Relaxed structures from a DFT study of the 180° domain wall on (11-20) in wurtzite AlP

They can include metastable forms and reference structures, such as a clean host or a free molecule. Learned potentials proposed many of the starting structures, and made any amorphous part.

The unit cell (AlP), relaxed in r2SCAN+rVV10:
{"group": "P6_3mc", "cell": {"a": 3.859, "c": 6.344}, "sites": [["Al", "2b", "1/3", "2/3", 0.0627], ["P", "2b", "1/3", "2/3", 0.4373]]}

The unit cell (AlP), relaxed in LDA:
{"group": "P6_3mc", "cell": {"a": 3.834, "c": 6.298}, "sites": [["Al", "2b", "1/3", "2/3", 0.0626], ["P", "2b", "1/3", "2/3", 0.4374]]}

The unit cell (AlP), relaxed in HSE06:
{"group": "P6_3mc", "cell": {"a": 3.867, "c": 6.342}, "sites": [["Al", "2b", "1/3", "2/3", 0.0625], ["P", "2b", "1/3", "2/3", 0.4375]]}

The unit cell (AlP), relaxed in r2SCAN:
{"group": "P6_3mc", "cell": {"a": 3.866, "c": 6.353}, "sites": [["Al", "2b", "1/3", "2/3", 0.0627], ["P", "2b", "1/3", "2/3", 0.4373]]}

The unit cell (AlP), relaxed in PBEsol:
{"group": "P6_3mc", "cell": {"a": 3.861, "c": 6.338}, "sites": [["Al", "2b", "1/3", "2/3", 0.0626], ["P", "2b", "1/3", "2/3", 0.4374]]}
